Relaxed structures: I4/mmm In(101) on Fddd TiSi2(010)

9 cells of In(101) on 4 of TiSi2(010), with [1-1-1] along [100]; the film is strained by −1.1% and −4.2% in the plane and +4.4% along its normal. The learned potential PET-MAD placed the film on the substrate, for up to three pairs of terminations. DFT then relaxed up to 6 Å on each side of the interface, with the rest of the substrate held and the rest of the film rigid, and the same atoms of each slab alone.

The interface (In45Si48Ti24), relaxed in r2SCAN+rVV10:
117
Lattice="9.5545 0 0 4.7772 8.5082 0 0 0 38.4" pbc="T T F"
Si 3.573 2.115 6.961
Si 8.35 2.115 6.961
Si 5.962 6.37 6.961
Si 10.739 6.37 6.961
Ti 2.394 4.252 7.495
Ti 7.171 4.252 7.495
Ti 4.782 8.506 7.495
Ti 9.56 8.506 7.495
Si 5.971 2.13 8.237
Si 10.749 2.13 8.237
Si 8.36 6.384 8.237
Si 13.137 6.384 8.237
Si 2.391 0.001 8.641
Si 7.168 0.001 8.641
Si 4.779 4.255 8.641
Si 9.556 4.255 8.641
Ti 3.581 2.128 9.569
Ti 8.358 2.128 9.569
Ti 5.969 6.383 9.569
Ti 10.746 6.383 9.569
Si 4.777 0.001 10.251
Si 9.554 0.001 10.251
Si 7.165 4.255 10.251
Si 11.942 4.255 10.251
Si 5.968 2.126 10.809
Si 10.745 2.126 10.809
Si 8.357 6.38 10.809
Si 13.134 6.38 10.809
Ti 2.389 0.001 11.542
Ti 7.166 0.001 11.542
Ti 4.778 4.255 11.542
Ti 9.555 4.255 11.542
Si 3.583 2.127 12.266
Si 8.36 2.127 12.266
Si 5.971 6.381 12.266
Si 10.749 6.381 12.266
Si 0 0 12.888
Si 4.777 0 12.888
Si 2.389 4.254 12.888
Si 7.166 4.254 12.888
Ti 5.972 2.128 13.639
Ti 13.137 6.382 13.646
Ti 1.194 2.128 13.655
Ti 8.359 6.383 13.668
Si 2.388 0.001 14.316
Si 9.559 4.258 14.308
Si 7.165 0.002 14.352
Si 4.783 4.257 14.352
Si 3.585 2.128 14.931
Si 8.36 2.131 14.931
Si 10.753 6.387 14.95
Si 5.969 6.384 14.952
Ti 9.554 0.007 15.644
Ti 2.394 4.256 15.634
Ti 4.774 0.004 15.656
Ti 7.174 4.259 15.654
Si 5.973 2.132 16.427
Si 13.138 6.385 16.441
Si 1.201 2.133 16.452
Si 8.362 6.387 16.511
Si 2.369 0.013 16.902
Si 9.581 4.253 16.885
Si 7.145 -0.001 16.989
Si 4.798 4.266 16.987
Ti 3.595 2.108 17.668
Ti 8.359 2.154 17.67
Ti 5.977 6.405 17.739
Ti 10.75 6.363 17.73
Si 2.47 4.286 18.245
Si 7.174 4.271 18.299
Si 9.54 8.494 18.3
Si 14.26 8.475 18.261
In 5.98 2.126 19.535
In 3.597 6.365 19.604
In 9.765 3.941 19.735
In 2.195 0.328 19.776
In 8.378 6.391 19.824
In 8.745 1.307 20.492
In 3.245 3.004 20.514
In 5.798 4.92 20.743
In 10.976 7.852 20.709
In 10.448 3.765 22.734
In 2.326 0.928 22.861
In 8.772 6.614 22.92
In 7.325 3.719 23.119
In 5.533 0.919 23.213
In 5.629 6.644 23.239
In 8.773 0.863 23.328
In 4.022 3.666 23.338
In 12.008 6.437 23.253
In 2.241 2.366 25.99
In 5.426 2.366 25.99
In 8.611 2.366 25.99
In 3.834 5.202 25.99
In 7.019 5.202 25.99
In 10.204 5.202 25.99
In 5.426 8.038 25.99
In 8.611 8.038 25.99
In 11.796 8.038 25.99
In 3.855 1.425 28.764
In 7.04 1.425 28.764
In 10.225 1.425 28.764
In 5.448 4.261 28.764
In 8.632 4.261 28.764
In 11.817 4.261 28.764
In 7.04 7.098 28.764
In 10.225 7.098 28.764
In 13.41 7.098 28.764
In 2.283 0.49 31.544
In 5.468 0.49 31.544
In 8.653 0.49 31.544
In 3.875 3.326 31.544
In 7.06 3.326 31.544
In 10.245 3.326 31.544
In 5.468 6.162 31.544
In 8.653 6.162 31.544
In 11.838 6.162 31.544

The strained slab of I4/mmm In(101) alone (In45), relaxed in r2SCAN+rVV10:
45
Lattice="9.5545 0 0 4.7772 8.5082 0 0 0 25.6" pbc="T T F"
In 4.271 2.175 7.134
In 7.455 2.176 7.134
In 10.641 2.177 7.134
In 5.856 5.013 7.139
In 9.041 5.011 7.138
In 12.228 5.013 7.137
In 7.456 7.848 7.135
In 10.64 7.846 7.137
In 13.825 7.851 7.134
In 2.501 1.042 9.956
In 5.686 1.04 9.957
In 8.87 1.042 9.956
In 4.092 3.877 9.957
In 7.276 3.877 9.959
In 10.461 3.877 9.958
In 5.682 6.715 9.958
In 8.867 6.713 9.959
In 12.053 6.712 9.959
In 0.92 0.118 12.794
In 4.104 0.118 12.794
In 7.289 0.118 12.794
In 2.512 2.954 12.794
In 5.697 2.954 12.794
In 8.882 2.954 12.794
In 4.104 5.79 12.794
In 7.289 5.79 12.794
In 10.474 5.79 12.794
In 4.126 2.013 15.568
In 7.311 2.013 15.568
In 10.495 2.013 15.568
In 5.718 4.849 15.568
In 8.903 4.849 15.568
In 12.088 4.849 15.568
In 7.311 7.685 15.568
In 10.495 7.685 15.568
In 13.68 7.685 15.568
In 2.554 1.078 18.348
In 5.738 1.078 18.348
In 8.923 1.078 18.348
In 4.146 3.914 18.348
In 7.331 3.914 18.348
In 10.515 3.914 18.348
In 5.738 6.75 18.348
In 8.923 6.75 18.348
In 12.108 6.75 18.348
